Relaxed crystal structures

Cu2MgSnSe4 (I-42m), relaxed in r2SCAN+rVV10:
{"group": "I-42m", "cell": {"a": 5.773, "c": 11.372}, "sites": [["Mg", "2a", 0, 0, 0], ["Sn", "2b", 0, 0, 0.5], ["Cu", "4d", 0, 0.5, 0.25], ["Se", "8i", 0.2501, 0.2501, 0.1376]]}

Cu3Mg2SbO6 (C2/m), relaxed in r2SCAN+rVV10:
{"group": "C2/m", "cell": {"a": 5.324, "b": 9.226, "c": 6.003, "beta": 107.46}, "sites": [["Sb", "2a", 0, 0, 0], ["Mg", "4g", 0, 0.3333, 0], ["Cu", "2d", 0, 0.5, 0.5], ["Cu", "4h", 0, 0.1572, 0.5], ["O", "4i", 0.3813, 0, 0.1794], ["O", "8j", 0.9005, 0.1603, 0.1794]]}

Cu3Mg2VO6 (C2/m), relaxed in r2SCAN+rVV10:
{"group": "C2/m", "cell": {"a": 5.152, "b": 8.914, "c": 5.927, "beta": 106.89}, "sites": [["V", "2a", 0, 0, 0], ["Mg", "4g", 0, 0.3333, 0], ["Cu", "2d", 0, 0.5, 0.5], ["Cu", "4h", 0, 0.1626, 0.5], ["O", "4i", 0.3689, 0, 0.1809], ["O", "8j", 0.906, 0.1548, 0.1807]]}

Cu4Mg3TeO8 (R-3m), relaxed in r2SCAN+rVV10:
{"group": "R-3m", "cell": {"a": 6.139, "c": 17.095}, "sites": [["Te", "3a", 0, 0, 0], ["Mg", "9e", 0.5, 0, 0], ["Cu", "3b", 0, 0, 0.5], ["Cu", "9d", 0.5, 0, 0.5], ["O", "6c", 0, 0, 0.3921], ["O", "18h", 0.5121, 0.4879, 0.3932]]}

Cu3Mg3HgSbO8 (R-3m), relaxed in r2SCAN+rVV10:
{"group": "R-3m", "cell": {"a": 6.186, "c": 17.348}, "sites": [["Sb", "3a", 0, 0, 0], ["Mg", "9e", 0.5, 0, 0], ["Hg", "3b", 0, 0, 0.5], ["Cu", "9d", 0.5, 0, 0.5], ["O", "6c", 0, 0, 0.3862], ["O", "18h", 0.5083, 0.4917, 0.3944]]}

BiCu6Mg4SbO12 (P-31m), relaxed in r2SCAN+rVV10:
{"group": "P-31m", "cell": {"a": 5.389, "c": 11.481}, "sites": [["Sb", "1a", 0, 0, 0], ["Bi", "1b", 0, 0, 0.5], ["Mg", "2c", "1/3", "2/3", 0], ["Mg", "2d", "1/3", "2/3", 0.5], ["Cu", "6k", 0.3257, 0, 0.2484], ["O", "6k", 0.3194, 0, 0.0885], ["O", "6k", 0.3403, 0, 0.4067]]}

Cu9Mg4Cd2Sb3O18 (C2/m), relaxed in r2SCAN+rVV10:
{"group": "C2/m", "cell": {"a": 5.471, "b": 9.498, "c": 17.252, "beta": 90.6}, "sites": [["Sb", "2a", 0, 0, 0], ["Cd", "4g", 0, 0.3333, 0], ["Sb", "4i", 0.6644, 0, 0.3357], ["Mg", "8j", 0.6645, 0.3332, 0.3358], ["Cu", "4i", 0.3147, 0, 0.172], ["Cu", "8j", 0.8419, 0.1469, 0.1718], ["Cu", "2c", 0, 0, 0.5], ["Cu", "4h", 0, 0.3448, 0.5], ["O", "4i", 0.2986, 0, 0.0659], ["O", "8j", 0.8544, 0.1481, 0.0658], ["O", "4i", 0.344, 0, 0.2778], ["O", "8j", 0.8215, 0.1585, 0.2776], ["O", "4i", 0.984, 0, 0.394], ["O", "8j", 0.5077, 0.1588, 0.3938]]}

Cu15Mg6Cd4Sb5O30 (P-1), relaxed in r2SCAN+rVV10:
{"group": "P-1", "cell": {"a": 5.477, "b": 5.476, "c": 28.737, "alpha": 91.86, "beta": 87.06, "gamma": 119.83}, "sites": [["Sb", "1a", 0, 0, 0], ["Mg", "2i", 0.3333, 0.6664, 0], ["O", "2i", 0.309, 0.0013, 0.0349], ["O", "2i", 0.9912, 0.3191, 0.035], ["O", "2i", 0.6743, 0.6843, 0.0348], ["Cu", "2i", 0.3058, 0.0041, 0.0987], ["Cu", "2i", 0.9605, 0.3147, 0.0988], ["Cu", "2i", 0.6509, 0.6945, 0.0986], ["O", "2i", 0.3025, 0.0072, 0.1624], ["O", "2i", 0.62, 0.6899, 0.1624], ["O", "2i", 0.9375, 0.3249, 0.1627], ["Sb", "2i", 0.6116, 0.0092, 0.1974], ["Mg", "2i", 0.9447, 0.6751, 0.1974], ["Mg", "2i", 0.278, 0.3424, 0.1973], ["O", "2i", 0.9205, 0.0091, 0.2322], ["O", "2i", 0.6015, 0.3284, 0.2323], ["O", "2i", 0.2871, 0.6942, 0.2324], ["Cu", "2i", 0.2861, 0.726, 0.2961], ["Cu", "2i", 0.5356, 0.3188, 0.2957], ["Cu", "2i", 0.9112, 0.977, 0.2957], ["O", "2i", 0.9028, 0.9643, 0.3593], ["O", "2i", 0.2616, 0.7292, 0.3596], ["O", "2i", 0.4966, 0.3236, 0.3594], ["Sb", "2i", 0.2112, 0.0088, 0.3981], ["Cd", "2i", 0.542, 0.6756, 0.4118], ["Cd", "2i", 0.8809, 0.3413, 0.3842], ["O", "2i", 0.5193, 0.0526, 0.437], ["O", "2i", 0.1607, 0.2896, 0.4363], ["O", "2i", 0.9269, 0.6944, 0.4369], ["Cu", "1f", 0.5, 0, 0.5], ["Cu", "2i", 0.0948, 0.2838, 0.4994]]}
